Relaxed surfaces of PbBiReO7 (P-3)

Miller indices refer to the conventional cell with roughly a = 5.7 Å, c = 11.8 Å. A slab's termination, or an adsorbate's site, needn't be the most stable one. Unless it was free, the lattice is the bulk crystal's, which may come from another functional.

A (0001) slab (2 Bi, 14 O, 2 Pb and 2 Re atoms), relaxed in r2SCAN+rVV10:
20
Lattice="5.6254 0 0 -2.8127 4.8717 0 0 0 26.9502" pbc="T T F"
O 2.813 1.624 7.309
Re 2.813 1.624 9
O 1.877 0.273 9.583
O 4.451 1.489 9.583
O 2.111 3.11 9.583
Bi 0 0 11.19
O 3.673 0.01 12.312
O 0.985 1.685 12.312
O 3.78 3.176 12.312
Pb 0 3.248 13.45
Pb 2.813 1.624 13.5
O -0.967 1.696 14.638
O 1.828 3.186 14.638
O -0.861 4.861 14.638
Bi 0 0 15.76
O 0.702 1.762 17.367
O -1.638 3.383 17.367
O 0.936 4.599 17.367
Re 0 3.248 17.95
O 0 3.248 19.642

A (0001) slab (4 Bi, 28 O, 4 Pb and 4 Re atoms), relaxed in r2SCAN+rVV10 with the first 22 atoms held:
40
Lattice="5.6254 0 0 -2.8127 4.8717 0 0 0 39.2205" pbc="T T F"
Pb 2.813 1.624 13.497
Pb 0 3.248 13.453
O -0.973 1.701 14.643
O 1.826 3.179 14.643
O -0.853 4.864 14.643
Bi 0 0 15.756
O 0.628 1.738 17.397
O -1.622 3.459 17.397
O 0.994 4.546 17.397
Re 0 3.248 17.988
O 2.813 1.624 19.53
O 0 3.248 19.69
Re 2.813 1.624 21.233
O 1.819 0.325 21.824
O 4.434 1.412 21.824
O 2.185 3.134 21.824
Bi 0 0 23.465
O 3.666 0.008 24.578
O 0.987 1.693 24.578
O 3.785 3.171 24.578
Pb 0 3.248 25.723
Pb 2.813 1.624 25.768
O 2.813 1.624 7.308
Re 2.813 1.624 8.999
O 1.878 0.272 9.582
O 4.451 1.491 9.582
O 2.109 3.109 9.582
Bi 0 0 11.187
O 3.676 0.009 12.312
O 0.982 1.684 12.312
O 3.78 3.179 12.312
O -0.967 1.693 26.908
O 1.831 3.188 26.908
O -0.863 4.863 26.908
Bi 0 0 28.034
O 0.704 1.763 29.639
O -1.638 3.381 29.639
O 0.934 4.6 29.639
Re 0 3.248 30.221
O 0 3.248 31.913
